Relaxed structures from a DFT study of an O vacancy near the interface of amorphous HfO2 on amorphous Al2O3

They can include metastable forms and reference structures, such as a clean host or a free molecule. Learned potentials proposed many of the starting structures, and made any amorphous part.

A periodic cell (Al104Hf80O315, charge -1, net moment 1 μB), relaxed in HSE06:
499
Lattice="11 11 0 -11 11 0 0 0 23.3476" pbc="T T T"
Al 3.32 7.169 0.019
Al 3.311 18.196 0.01
O 0.758 15.553 0.13
O 0.772 4.517 0.159
Hf 0.04 17.615 0.173
Hf 0.045 6.551 0.268
Hf 1.215 9.527 0.324
Hf -6.308 13.275 0.42
Hf 4.711 13.289 0.421
O -1.291 3.063 0.528
O 3.759 5.458 0.53
O 2.415 11.203 0.502
O -1.311 14.053 0.515
O 3.763 16.489 0.516
Hf 1.387 20.564 0.478
O -3.895 7.249 0.611
O 7.214 7.296 0.562
Hf -2.821 12.826 0.808
Hf 8.194 12.843 0.808
Hf 4.544 9.995 0.976
Hf -2.971 8.939 1.094
Hf 8.119 8.963 1.087
Hf -6.564 10.005 1.064
O 1.748 18.579 1.145
O 1.752 7.63 1.152
O -0.985 8.185 1.169
O -0.882 19.289 1.171
O 4.435 7.822 1.334
O -6.592 7.863 1.337
O -2.396 10.976 1.469
O 8.63 11.003 1.499
O -3.521 4.967 1.587
O -3.573 16 1.59
O 1.054 1.9 1.707
O 1.014 12.977 1.673
O -4.672 9.835 1.833
O 6.345 9.837 1.787
Hf -5.688 5.839 1.884
Hf 5.319 5.789 1.886
O 5.061 14.753 1.928
O -0.805 5.594 2.017
O 4.408 12.133 1.979
O -6.639 12.176 1.998
O -5.956 14.75 1.96
O -0.851 16.668 2.01
Hf 0.07 14.817 2.132
Hf 0.102 3.742 2.163
O 0.85 9.894 2.315
O 1.086 20.776 2.525
O 3.4 9.937 2.608
O -3.951 12.755 2.611
O 7.061 12.761 2.61
Hf 2.359 11.752 2.736
Hf -8.582 11.671 2.844
Hf -8.131 8.132 3.024
O -7.299 10.027 3.001
O 1.641 4.419 3.083
Hf 2.876 8.002 3.059
Hf -0.367 8.403 3.147
O 1.631 15.42 3.055
O -2.556 9.04 3.175
O 8.448 9.028 3.172
Hf -0.31 19.265 3.166
Hf -2.553 5.256 3.31
O 3.871 6.279 3.324
Hf -2.576 16.273 3.312
O 3.874 17.345 3.293
Hf -3.625 10.886 3.375
Hf 7.403 10.896 3.369
O -1.446 3.465 3.532
O -4.39 6.46 3.495
O -1.458 14.503 3.521
O -4.411 17.468 3.507
O 1.144 7.245 3.69
Hf -5.701 13.642 3.674
Hf 5.308 13.668 3.659
O 1.203 18.131 3.695
O 3.502 12.849 4.115
O -1.578 6.966 4.174
O -7.486 12.849 4.19
O -1.585 17.957 4.205
O -3.897 3.962 4.337
O -3.904 14.97 4.332
O 1.278 11.875 4.432
O -2.026 11.58 4.473
O 8.976 11.557 4.494
O -9.723 11.874 4.505
O 4.517 15.289 4.549
Hf 2.619 5.145 4.633
O -6.468 15.252 4.617
Hf 2.579 16.264 4.565
Hf -3.531 7.924 4.742
Hf 7.461 7.939 4.736
O 6.354 9.753 4.711
O -4.603 9.753 4.772
O 3.23 8.552 4.929
O -7.829 8.413 5.027
O -0.246 9.188 4.987
Hf -2.605 13.518 5.043
O -0.225 20.131 4.985
Hf 8.402 13.506 5.057
O -4.543 12.567 5.156
O 6.463 12.567 5.152
Hf -0.224 11.136 5.478
Hf 10.775 11.086 5.502
O 1.911 3.518 5.605
Hf -5.287 5.559 5.641
O 1.924 14.572 5.566
Hf -5.278 16.571 5.661
O -3.252 6.049 5.762
O -3.258 17.059 5.774
O -5.244 7.583 5.855
O 5.761 7.6 5.875
O 1.329 6.062 6.046
Hf -6.391 9.273 5.976
Hf 4.64 9.298 6.011
O -0.938 5.086 6.131
Hf -0.477 7.187 6.073
O -6.837 11.254 6.108
O 4.17 11.28 6.084
Hf -8.377 12.628 6.128
Hf 2.633 12.673 6.067
O 1.318 17.088 6.061
Hf -0.491 18.205 6.121
O -0.719 2.065 6.194
O -2.41 8.585 6.238
O 8.568 8.625 6.227
O -0.712 13.096 6.174
O -0.939 16.114 6.162
O 3.812 5.884 6.468
O 3.816 16.84 6.485
O 1.413 11.051 6.824
O -2.883 3.174 6.915
O -9.596 11.013 6.862
O -2.883 14.182 6.906
Hf 0.636 4.138 7.032
O -6.655 13.811 7.015
O 4.351 13.824 6.974
Hf 0.658 15.155 7.013
Hf -5.35 12.229 7.188
Hf 5.65 12.247 7.182
O 0.915 8.22 7.305
O -1.101 10.639 7.401
O 9.895 10.622 7.424
O 0.894 19.215 7.351
O -4.715 5.007 7.52
Hf -2.571 5.113 7.484
O -3.272 11.825 7.506
O 7.725 11.822 7.524
O -4.724 16.004 7.532
Hf -2.572 16.114 7.497
Hf -3.085 9.837 7.567
Hf 7.919 9.837 7.6
Hf 2.558 17.975 7.628
Hf 2.545 6.968 7.654
O -5.122 10.114 7.681
O 5.877 10.123 7.676
O -7.294 8.701 7.83
O 3.697 8.704 7.83
O 1.615 13.447 7.823
O 1.59 2.429 7.856
O -1.388 6.912 7.859
O -1.444 17.952 7.881
Hf -1.575 1.801 8.089
Hf -1.574 12.809 8.074
Hf 0.647 9.955 8.346
O -0.928 3.808 8.428
O 1.511 5.342 8.405
O -0.923 14.812 8.423
O 1.515 16.358 8.404
Hf 0.633 20.942 8.393
Hf -6.115 15.022 8.631
Hf 4.872 15.046 8.6
O -7.134 11.791 8.687
O 3.88 11.799 8.678
O -4.999 13.348 8.931
O 5.989 13.374 8.917
O 4.129 5.892 9.317
O 4.128 16.899 9.315
O -0.012 0.812 9.388
O -2.622 9.23 9.357
O 8.386 9.248 9.392
Hf -6.717 9.922 9.411
Hf 4.283 9.933 9.414
O 0.004 11.822 9.363
O -2.616 5.486 9.537
O -2.619 16.477 9.548
Hf -8.786 12.654 9.627
Hf 2.218 12.663 9.603
O 3.186 3.511 9.69
O 2.126 10.342 9.734
O 3.192 14.514 9.681
O -8.878 10.339 9.759
Hf -1.569 7.335 9.858
O 2.237 7.311 9.922
O -0.005 8.691 9.906
Hf -1.578 18.335 9.886
O 2.249 18.32 9.944
O -0.009 19.676 9.947
O -2.127 2.187 10.005
O -5.213 8.454 10.017
O 5.786 8.464 10.018
O -2.117 13.178 9.991
Hf 2.202 5.235 10.29
Hf 2.205 16.242 10.285
O -5.152 10.938 10.429
O 5.854 10.953 10.423
Hf -1.415 4.063 10.525
Hf -1.408 15.056 10.519
O 0.788 3.814 10.576
O 0.795 14.81 10.564
O -5.383 14.976 10.789
O 5.618 14.991 10.791
Hf -6.469 7.144 10.876
Hf 4.534 7.144 10.87
Hf -5.412 12.885 10.877
Hf 5.582 12.908 10.865
O -0.485 6.058 11.018
O -0.488 17.048 11.023
Hf -3.754 9.597 11.061
Hf 7.237 9.61 11.08
O -7.358 8.964 11.241
O 3.631 8.96 11.227
Hf -0.812 0.856 11.31
Hf 1.519 8.89 11.338
Hf -0.804 11.851 11.289
O -7.294 12.504 11.261
O 3.707 12.499 11.253
Hf 1.528 19.889 11.365
O -2.626 7.867 11.491
O -2.637 18.873 11.509
O 1.278 1.461 11.595
O 1.282 12.454 11.577
O -2.75 11.268 11.756
O 8.244 11.274 11.775
O -2.756 4.438 12.048
O 3.208 5.96 12.013
O -4.86 6.497 12.025
O 6.138 6.49 12.018
O -2.759 15.421 12.041
Al -4.484 15.748 12.044
O 3.212 16.949 12.016
O -0.836 2.714 12.121
Al -4.485 4.755 12.052
O -0.014 10.116 12.099
O -0.831 13.703 12.109
O -0.016 21.123 12.113
Al 0.867 3.188 12.237
Al 0.871 14.18 12.224
Al -8.268 12.215 12.74
Al 2.731 12.207 12.73
O -4.537 13.06 12.695
O 6.454 13.071 12.693
Al -0.257 6.275 12.773
O 1.113 7.45 12.826
Al -0.257 17.263 12.776
O 1.111 18.441 12.836
Al -3.514 7.323 12.972
O -4.159 9.085 12.996
O 6.819 9.085 13.006
Al -3.526 18.318 12.979
O 0.635 4.78 13.12
O 0.635 15.767 13.109
O -8.877 10.461 13.218
O 2.122 10.461 13.219
Al -2.888 12.313 13.317
Al 8.107 12.329 13.327
O 2.228 2.912 13.373
O 2.227 13.899 13.365
O -1.934 6.333 13.567
Al 2.733 6.611 13.633
O -1.94 17.318 13.558
Al 2.739 17.601 13.633
O -6.762 11.647 13.657
O 4.233 11.647 13.663
O -1.18 11.724 13.668
O 9.817 11.737 13.678
O -4.422 4.598 13.846
O -4.43 15.589 13.836
Al -10.669 10.669 13.874
Al 0.331 10.66 13.87
Al -2.636 4.539 13.966
O -7.472 8.194 14.003
O 3.531 8.198 14.005
Al -2.641 15.526 13.953
Al -5.375 12.535 14.196
Al 5.616 12.546 14.194
O -2.38 2.805 14.291
Al -7.431 10.018 14.261
Al 3.564 10.019 14.27
O -2.382 13.792 14.282
O 4.364 5.872 14.49
O -3.983 11.456 14.518
O 7.01 11.469 14.521
O 4.368 16.872 14.49
Al 1.51 4.083 14.688
O -4.249 7.303 14.739
O 6.744 7.294 14.739
Al -4.169 9.691 14.664
Al 6.823 9.706 14.669
Al 1.506 15.067 14.676
O 0.854 1.193 14.894
Al -0.792 2.109 14.912
O 0.852 12.183 14.892
Al -0.793 13.097 14.902
Al -6.111 7.536 15.023
Al 4.886 7.535 15.027
O 1.942 5.834 15.08
Al -5.617 15.614 15.118
Al 5.388 15.62 15.124
O 1.942 16.815 15.066
O -0.185 9.621 15.21
O -0.192 20.628 15.207
O -0.178 3.798 15.35
O -5.829 9.499 15.284
O 5.17 9.498 15.3
O -0.185 14.786 15.33
O -5.781 13.808 15.372
O 5.225 13.817 15.375
O -2.776 9.16 15.619
O 8.216 9.168 15.615
O -2.584 5.192 15.797
O -7.944 10.798 15.775
O 3.052 10.789 15.788
O -2.595 16.184 15.781
Al -2.793 7.28 15.883
Al -2.804 18.286 15.881
O 2.392 3.191 15.995
Al -8.812 12.337 16.038
Al 2.18 12.326 16.042
O 2.386 14.176 15.988
O -1.02 7.063 16.208
O -1.033 18.061 16.187
Al 9.318 10.403 16.345
O -1.372 12.192 16.311
O 9.626 12.2 16.315
Al -0.765 5.167 16.441
Al -1.681 10.396 16.351
Al -0.786 16.152 16.415
Al 0.051 8.442 16.505
Al 0.04 19.437 16.492
O -6.662 7.359 16.688
O 4.32 7.359 16.693
Al 2.252 6.24 16.819
Al 2.224 17.222 16.803
O -5.151 15.874 16.867
O 5.849 15.872 16.878
Al -6.652 10.295 16.987
Al 4.352 10.306 17.003
Al -5.507 13.402 17.141
Al 5.503 13.416 17.145
O 1.611 18.897 17.132
O 1.618 7.909 17.159
Al -3.366 4.653 17.338
O -5.721 11.733 17.283
O 5.277 11.748 17.282
O -3.765 13.823 17.347
Al -3.367 15.619 17.314
O 0.69 16.469 17.33
O 0.712 5.487 17.363
O 7.248 13.842 17.371
O -3.628 7.147 17.487
O -3.644 18.171 17.479
O -0.645 9.692 17.633
O -2.987 10.958 17.607
O 8.017 10.961 17.612
Al -2.497 12.636 17.558
Al 8.507 12.64 17.571
O -0.65 20.689 17.623
O -8.519 12.543 17.743
O 2.47 12.536 17.749
Al 2.534 3.38 17.788
Al -5.364 7.627 17.816
Al 5.622 7.634 17.817
Al 2.528 14.373 17.778
O -1.42 4.361 17.935
O 3.191 5.173 17.893
O -1.445 15.319 17.899
O 3.178 16.169 17.872
O -5.454 9.347 18.023
O 5.554 9.355 18.044
O -8.039 10.058 18.183
O 2.97 10.061 18.209
Al 4.907 4.981 18.442
O -6.592 14.168 18.403
O 4.394 14.17 18.401
Al 4.885 15.985 18.437
Al 2.12 8.651 18.69
Al -4.107 10.236 18.713
Al 6.925 10.218 18.729
Al 2.125 19.64 18.661
O 1.156 14.534 18.939
O 1.166 3.535 18.961
Al 0.154 5.042 19.047
Al 0.129 16.037 19.012
O -3.394 16.099 19.046
O -1.848 2.032 19.132
O -3.373 5.114 19.078
O -1.877 13.03 19.129
O -5.677 6.576 19.165
O 5.329 6.582 19.169
Al -0.303 10.369 19.243
Al -8.295 11.501 19.237
Al -2.981 17.936 19.241
Al -0.281 21.362 19.229
Al -2.972 6.952 19.271
Al 2.692 11.505 19.252
O -1.245 17.762 19.372
O -1.25 6.85 19.511
O -3.315 8.846 19.498
O 7.727 8.839 19.514
Al -2.173 3.82 19.585
O -10.116 11.614 19.559
O 0.863 11.624 19.568
Al -2.188 14.817 19.572
O 0.674 19.946 19.638
O 0.679 8.976 19.676
O 1.146 17.233 19.906
O 3.075 18.923 19.923
O 1.136 6.249 19.965
O 3.067 7.923 19.951
O -4.289 11.43 20.085
O 6.752 11.412 20.106
Al 1.023 2.29 20.21
Al 1.002 13.307 20.197
O -8.227 12.995 20.267
O 2.756 12.998 20.28
O -5.639 15.438 20.261
O 5.356 15.435 20.253
O -1.549 10.772 20.397
O 9.505 10.774 20.409
Al -7.009 14.216 20.388
Al 3.979 14.221 20.388
Al -0.02 18.491 20.356
Al 0.018 7.543 20.468
O 3.806 10.648 20.53
O -7.202 10.652 20.504
Al -2.734 12.271 20.532
Al 8.317 12.261 20.549
O -0.739 15.212 20.529
O -0.735 4.224 20.554
Al 2.706 6.314 20.788
Al 2.699 17.328 20.761
O -3.16 14.033 20.856
O 7.848 14.016 20.85
Al -5.27 6.089 20.974
Al 5.741 6.091 20.974
O -3.729 6.979 20.988
O -3.705 17.968 20.972
O 2.999 4.537 21.125
Al -7.002 8.902 21.117
Al 4.01 8.89 21.136
O 2.995 15.553 21.117
Al -3.738 8.713 21.203
Al 7.304 8.706 21.226
Al 5.312 11.3 21.242
Al -5.713 11.296 21.259
O -5.918 13.246 21.42
O 5.078 13.244 21.405
O -5.316 9.389 21.474
O 5.702 9.363 21.5
Al -4.603 14.49 21.648
Al 6.4 14.483 21.624
O -6.66 6.988 21.705
O 4.342 6.97 21.712
O 0.497 2.414 21.917
O 0.494 13.43 21.91
O -0.143 18.933 22.037
Al -1.468 10.619 22.145
O 0.066 8.076 22.174
Al 9.642 10.625 22.158
O -2.529 12.006 22.307
O 8.582 12.026 22.323
Al -0.604 3.868 22.364
O -4.585 5.087 22.383
O 1.953 6.356 22.43
O -2.623 9.305 22.443
O 8.413 9.362 22.444
Al -0.628 14.883 22.355
O -4.598 16.102 22.399
O 1.949 17.397 22.394
O -1.553 5.529 22.739
O -7.865 9.02 22.731
O -1.575 16.482 22.733
O 3.155 8.982 22.777
Al 2.514 4.572 22.897
O -10.811 10.945 22.931
O 0.068 10.942 22.878
Al 2.514 15.606 22.89
O -5.902 11.37 23.036
O 5.186 11.387 23.015
O -8.166 13.803 23.223
O 2.849 13.842 23.223
Al 1.359 1.528 23.305
Al -3.229 5.722 23.338
Al 1.372 12.607 23.285
O -4.373 13.72 23.302
O 6.643 13.706 23.278
Al -3.221 16.726 23.333

A periodic cell (Al104Hf80O315, charge -2), relaxed in HSE06:
499
Lattice="11 11 0 -11 11 0 0 0 23.3476" pbc="T T T"
Al 1.417 1.505 0.023
Al 3.334 7.143 0.032
O 0.752 15.543 0.12
Al 3.363 18.169 0.066
O 0.791 4.483 0.188
Hf 0.052 17.62 0.18
Hf 0.05 6.513 0.266
Hf 1.194 9.473 0.329
O -3.643 7.325 0.448
Hf 4.691 13.162 0.351
O -1.305 3.046 0.543
O 3.782 5.431 0.548
Hf -9.537 9.633 0.498
O 2.405 11.165 0.498
Hf -6.311 13.156 0.494
O -1.319 14.066 0.506
O 7.226 7.267 0.578
O 3.742 16.449 0.623
Hf 8.192 12.812 0.789
Hf -2.838 12.86 0.815
Hf -6.444 9.932 0.951
Hf 4.556 9.951 0.995
O -0.863 8.254 1.149
Hf 8.117 8.939 1.083
Hf -2.867 8.971 1.063
O 1.78 18.642 1.137
O 1.779 7.599 1.163
O -0.907 19.238 1.187
O 4.452 7.784 1.349
O -6.582 7.873 1.392
O -2.365 11.039 1.475
O 8.625 10.983 1.498
O -3.589 4.983 1.595
O -3.605 15.945 1.589
O 0.985 12.944 1.651
O 1.055 1.903 1.756
O -4.614 9.804 1.812
O 6.355 9.801 1.798
O 5.05 14.547 1.846
Hf 5.3 5.72 1.914
O 4.424 12.009 1.941
O -0.823 5.605 2.003
O -6.632 11.843 1.973
O -6.006 14.646 2.013
O -0.887 16.622 2.008
Hf 0.046 14.783 2.107
Hf 0.132 3.698 2.176
Hf 5.136 16.546 2.175
O 0.883 9.882 2.333
O 3.408 9.895 2.625
O 7.052 12.741 2.598
O -4.004 12.753 2.61
O 1.028 20.783 2.552
Hf 2.33 11.695 2.691
Hf -8.503 11.461 2.876
O 1.635 15.463 2.95
Hf -8.188 8.23 2.976
O 1.627 4.454 3.098
Hf 2.888 7.976 3.061
Hf -0.34 8.369 3.164
O -2.507 9.05 3.159
O 8.448 9.022 3.181
Hf -0.353 19.281 3.181
Hf -2.538 5.261 3.272
O 3.881 6.255 3.342
Hf -3.607 10.894 3.349
Hf -2.576 16.259 3.295
Hf 7.415 10.886 3.376
O 3.768 17.485 3.355
O -1.442 3.476 3.533
O -4.39 6.445 3.513
O -1.464 14.478 3.515
O -4.404 17.451 3.507
Hf 5.312 13.577 3.64
O 1.183 18.132 3.631
O 1.164 7.2 3.699
Hf -5.674 13.671 3.795
O -7.423 9.884 3.888
O 3.469 12.872 4.023
O 4.636 15.459 4.136
O -1.584 6.964 4.172
O -7.442 12.823 4.159
O -1.618 17.942 4.204
O -3.874 3.982 4.355
O 1.247 11.866 4.398
O -3.885 14.978 4.371
O -2.037 11.595 4.484
O 8.98 11.566 4.494
O -9.715 11.877 4.504
Hf 2.437 16.375 4.475
Hf 2.581 5.186 4.656
Hf 7.422 7.938 4.733
Hf -3.546 7.965 4.713
O -4.622 9.77 4.695
O 6.341 9.759 4.705
O -6.475 15.277 4.671
O 3.197 8.532 4.94
O -0.233 9.178 4.986
O -0.243 20.134 4.996
O 6.478 12.551 5.128
Hf -2.593 13.527 5.086
Hf 8.422 13.521 5.061
O -4.528 12.58 5.224
Hf -5.238 5.597 5.533
Hf -0.245 11.124 5.481
Hf 10.78 11.1 5.499
O 1.865 14.607 5.469
O 3.007 18.936 5.476
O 1.901 3.546 5.61
O -5.334 7.605 5.732
Hf -5.313 16.605 5.719
O -3.261 6.13 5.807
Hf -6.538 9.307 5.786
O -3.302 17.112 5.847
O 5.72 7.63 5.866
Hf 4.591 9.325 6.016
O 4.129 11.296 6.027
Hf 2.583 12.689 5.97
O 1.181 17.073 5.968
O 1.292 6.078 6.073
Hf -0.523 7.193 6.102
Hf -8.402 12.639 6.099
Hf -0.625 18.217 6.15
O -0.72 2.078 6.196
O -0.965 5.101 6.168
O -2.436 8.634 6.208
O 8.547 8.637 6.218
O -6.884 11.28 6.183
O -0.722 13.102 6.188
O -1.021 16.103 6.178
O 3.778 5.932 6.485
O 3.861 16.551 6.508
O 4.309 13.82 6.645
O 1.393 11.066 6.804
O -2.881 3.191 6.911
O -9.613 11.019 6.864
O -2.901 14.168 6.955
Hf 0.642 15.173 6.97
Hf 0.624 4.147 7.055
O -6.665 13.807 7.052
Hf -5.377 12.206 7.243
Hf 5.601 12.288 7.179
O 0.88 8.238 7.323
Hf 2.559 18.101 7.304
O -1.11 10.648 7.402
O 9.857 10.653 7.425
O 0.785 19.207 7.352
O -4.739 5.024 7.455
Hf -2.614 5.124 7.513
Hf -2.62 16.11 7.535
Hf -3.113 9.83 7.592
Hf 7.878 9.878 7.577
O -5.142 10.064 7.605
O 5.837 10.162 7.64
O -3.293 11.811 7.593
O 7.669 11.869 7.576
O -4.766 16 7.565
Hf 2.517 7.007 7.678
O -7.341 8.746 7.82
O 3.659 8.756 7.843
O 1.655 13.486 7.764
O 1.603 2.43 7.857
O -1.443 6.951 7.874
O -1.519 17.949 7.918
Hf -1.599 1.816 8.102
Hf -1.589 12.824 8.099
Hf 4.546 15.226 8.155
O 1.725 16.324 8.23
Hf 0.641 9.991 8.348
O -0.932 3.813 8.441
O 1.48 5.373 8.429
O -0.914 14.84 8.442
Hf 0.605 20.945 8.398
O 3.886 11.876 8.623
O 5.808 13.638 8.746
Hf -6.135 15.006 8.683
O -7.104 11.759 8.753
O -5.003 13.341 8.966
O 4.113 5.892 9.334
O 4.109 17.012 9.297
O -0.012 0.828 9.385
O -2.599 9.246 9.381
O 8.274 9.263 9.363
Hf -6.703 9.849 9.401
Hf 4.273 10.019 9.43
O -0.002 11.873 9.35
O -2.607 5.498 9.568
Hf -8.769 12.63 9.629
Hf 2.211 12.725 9.58
O 3.294 14.515 9.643
O -2.676 16.48 9.573
O 3.15 3.516 9.714
O 2.123 10.415 9.721
O -8.889 10.308 9.768
O 2.264 7.343 9.938
Hf -1.548 7.351 9.88
O 0.013 8.716 9.909
Hf -1.648 18.387 9.911
O -2.163 2.214 10
O -5.135 8.43 10.035
O 5.718 8.541 10.015
O -2.119 13.211 10.013
O 1.862 18.296 9.972
O -0.158 19.797 9.951
Hf 2.218 16.359 10.195
Hf 2.175 5.245 10.308
O -5.144 10.906 10.444
O 5.857 11.101 10.355
Hf -1.41 4.051 10.543
O 0.837 14.899 10.538
Hf -1.418 15.114 10.529
O 0.766 3.817 10.589
Hf 5.441 13.153 10.7
O -5.409 14.953 10.812
Hf -6.274 7.034 10.917
Hf 4.476 7.194 10.854
Hf -5.398 12.853 10.903
O -0.441 6.076 11.016
O 5.549 15.121 11.007
O -7.361 8.787 11.131
Hf -3.713 9.614 11.089
Hf 7.165 9.706 11.067
O -0.598 17.094 11.071
O 3.601 9.03 11.239
O 3.659 12.486 11.218
Hf -0.782 0.806 11.315
Hf -0.807 11.922 11.29
O -7.282 12.51 11.285
Hf 1.508 19.816 11.307
Hf 1.508 8.94 11.357
O -2.543 7.91 11.54
O -2.709 18.948 11.508
O 1.297 1.453 11.591
O 1.262 12.513 11.562
O -2.752 11.311 11.764
O 8.279 11.264 11.767
O 3.189 5.983 12.017
O 6.093 6.513 11.994
O -2.79 15.444 12.049
Al -4.518 15.774 12.04
O 3.227 17.016 11.971
O -0.831 2.671 12.119
O -2.678 4.456 12.116
O -4.722 6.507 12.117
O -0.029 10.165 12.088
O -0.811 13.78 12.101
O 0.005 21.108 12.136
Al 0.865 3.171 12.239
Al -4.405 4.747 12.176
Al 0.895 14.258 12.196
O 6.445 13.083 12.585
Al 2.712 12.236 12.71
O -4.539 13.061 12.725
Al -0.236 6.285 12.775
O 1.113 7.479 12.835
Al -8.26 12.208 12.753
Al -0.283 17.3 12.807
O 1.1 18.456 12.88
Al -3.417 7.362 13.031
O -4.108 9.107 13.03
O 6.726 9.129 12.987
Al -3.59 18.368 12.957
O 0.635 4.776 13.116
O 0.632 15.812 13.122
O -8.855 10.475 13.241
O 2.105 10.48 13.202
Al -2.895 12.335 13.335
Al 8.105 12.355 13.278
O 2.231 13.937 13.35
O 2.222 2.905 13.383
O -1.881 6.359 13.616
Al 2.726 6.626 13.639
O 4.204 11.678 13.649
O -1.982 17.369 13.573
Al 2.734 17.63 13.606
O -6.746 11.642 13.675
O 9.816 11.717 13.69
O -1.175 11.77 13.657
O -4.46 15.606 13.833
O -4.347 4.597 13.943
Al -10.652 10.656 13.878
Al 0.325 10.692 13.86
Al -2.671 15.552 13.941
Al -2.563 4.542 14.029
O -7.443 8.202 14.002
O 3.522 8.22 14.002
Al 5.612 12.59 14.091
Al -5.372 12.538 14.222
O -2.366 2.793 14.298
Al -7.425 10.021 14.28
Al 3.559 10.046 14.252
O -2.382 13.822 14.282
O 4.344 5.888 14.488
O 6.989 11.509 14.475
O 4.403 16.873 14.467
Al 6.806 9.752 14.647
O -3.968 11.471 14.551
Al 1.505 4.081 14.689
O 6.716 7.309 14.717
Al -4.153 9.703 14.699
Al 1.516 15.088 14.671
O -4.213 7.325 14.777
O 0.86 1.186 14.902
Al -0.789 2.086 14.909
O 0.856 12.206 14.879
Al -0.788 13.131 14.895
Al -6.088 7.531 15.023
Al 4.875 7.555 15.016
O 1.93 5.836 15.082
Al -5.64 15.626 15.117
Al 5.394 15.614 15.139
O 1.978 16.827 15.064
O -0.18 9.643 15.2
O -0.175 20.62 15.218
O -0.187 3.8 15.347
O -5.815 9.501 15.307
O 5.162 9.519 15.302
O -0.172 14.805 15.332
O -5.796 13.821 15.377
O 5.221 13.807 15.353
O -2.755 9.174 15.648
O 8.216 9.176 15.559
O -2.547 5.193 15.84
O -7.939 10.789 15.795
O 3.044 10.794 15.78
O -2.599 16.195 15.765
Al -2.799 18.283 15.824
Al -2.772 7.298 15.925
O 2.383 3.187 16.003
Al -8.809 12.328 16.046
Al 2.185 12.336 16.027
O 2.392 14.185 15.981
O -1.004 7.075 16.243
O -1.026 18.062 16.174
Al 9.333 10.387 16.319
O -1.366 12.215 16.302
O 9.644 12.184 16.321
Al -1.659 10.419 16.353
Al -0.784 16.164 16.411
Al -0.746 5.163 16.469
Al 0.067 8.459 16.495
Al 0.053 19.428 16.501
O -6.644 7.355 16.69
O 4.307 7.358 16.682
Al 2.264 6.237 16.82
Al 2.236 17.22 16.801
O -5.16 15.885 16.862
O 5.859 15.867 16.886
Al -6.631 10.286 16.995
Al 4.35 10.295 16.987
Al -5.51 13.403 17.137
Al 5.5 13.393 17.122
O 1.625 18.891 17.145
O 1.621 7.904 17.157
Al -3.362 4.623 17.345
O -5.715 11.734 17.259
O 5.27 11.731 17.319
O -3.769 13.834 17.329
Al -3.374 15.633 17.294
O 0.696 16.474 17.328
O 0.733 5.472 17.38
O 7.25 13.82 17.353
O -3.637 18.164 17.44
O -3.616 7.154 17.517
Al -2.496 12.654 17.549
O -0.619 9.709 17.625
O 8.007 10.938 17.572
O -2.962 10.968 17.614
Al 8.504 12.613 17.556
O -0.654 20.675 17.624
O 2.463 12.534 17.738
Al 2.536 3.372 17.795
Al -5.356 7.619 17.83
Al 5.627 7.615 17.793
O -8.513 12.532 17.751
Al 2.531 14.37 17.772
O 3.199 5.165 17.896
O -1.451 15.333 17.887
O 3.182 16.164 17.872
O -1.386 4.331 17.959
O -5.42 9.343 18.044
O 5.55 9.332 18.025
O -8.019 10.038 18.195
O 2.968 10.049 18.198
Al 4.911 4.973 18.448
O -6.588 14.159 18.405
O 4.393 14.158 18.382
Al 4.887 15.969 18.438
Al 2.122 8.641 18.69
Al -4.051 10.209 18.729
Al 6.922 10.197 18.695
Al 2.143 19.623 18.678
O 1.154 14.531 18.935
O 1.188 3.516 18.985
Al 0.129 16.037 19.007
O -3.407 16.105 19.027
O -1.849 1.993 19.119
Al 0.161 5.012 19.061
O -3.357 5.086 19.076
O -1.888 13.065 19.118
O -5.68 6.559 19.171
O 5.336 6.58 19.158
Al -0.295 10.366 19.239
Al -8.29 11.486 19.242
Al 2.697 11.496 19.235
Al -2.972 17.934 19.208
Al -0.274 21.346 19.227
Al -2.948 6.931 19.276
O -1.232 17.747 19.339
O -1.228 6.799 19.518
O -3.241 8.846 19.523
O 7.742 8.822 19.478
Al -2.16 3.782 19.587
O -10.112 11.598 19.571
O 0.875 11.613 19.559
Al -2.203 14.84 19.566
O 0.682 19.927 19.639
O 0.67 8.958 19.672
O 1.158 17.21 19.93
O 1.141 6.211 19.989
O 3.052 7.894 19.954
O 3.084 18.904 19.951
O -4.266 11.429 20.068
O 6.759 11.377 20.083
Al 1.034 2.273 20.244
Al 1.004 13.296 20.185
O 5.351 15.41 20.246
O -8.217 12.968 20.279
O 2.755 12.99 20.266
O -5.653 15.436 20.263
Al -0.02 18.467 20.345
O 9.503 10.737 20.402
O -1.528 10.832 20.379
Al -7.008 14.197 20.392
Al 3.977 14.207 20.39
Al 0.033 7.516 20.467
O -7.175 10.628 20.497
O 3.785 10.624 20.523
Al 8.318 12.225 20.536
Al -2.735 12.305 20.521
O -0.752 15.228 20.521
O -0.718 4.151 20.57
Al 2.711 6.28 20.806
O 7.836 13.972 20.826
Al 2.707 17.31 20.801
O -3.182 14.055 20.852
O -3.689 17.953 20.947
Al -5.251 6.063 20.974
Al 5.755 6.084 20.964
O -3.717 6.962 20.957
O 2.997 4.501 21.149
Al -6.968 8.881 21.118
Al 3.996 8.861 21.131
Al -3.688 8.687 21.23
Al 7.311 8.688 21.189
Al 5.316 11.243 21.2
Al -5.686 11.296 21.215
O 3.007 15.534 21.155
O 5.698 9.318 21.422
O -5.912 13.222 21.405
O 5.071 13.201 21.39
O -5.279 9.356 21.466
Al 6.403 14.447 21.617
O 4.341 6.939 21.711
O -6.638 6.954 21.738
Al -4.629 14.48 21.664
O 0.476 13.423 21.89
O 0.537 2.379 21.965
O -0.168 18.875 22.022
Al -1.442 10.696 22.121
O 0.099 8.042 22.171
Al 9.634 10.583 22.152
O -4.546 5.054 22.348
O 8.59 12 22.308
O -2.514 12.065 22.303
Al -0.629 14.892 22.339
Al -0.585 3.825 22.387
O 8.389 9.338 22.435
O -2.562 9.374 22.411
O -4.587 16.098 22.391
O 1.985 17.389 22.443
O 1.967 6.317 22.453
O -1.53 5.479 22.74
O -7.796 9.027 22.749
O -1.573 16.479 22.742
O 3.156 8.947 22.781
Al 2.537 4.539 22.923
O -10.847 10.861 22.945
O 0.098 10.954 22.869
Al 2.519 15.575 22.93
O -5.81 11.335 22.984
O 5.207 11.289 22.971
O 2.833 13.796 23.218
Al -3.227 5.697 23.34
Al 1.335 12.554 23.262
O 6.63 13.646 23.253
O -4.424 13.71 23.32
O -8.111 13.792 23.279
Al -3.22 16.705 23.343
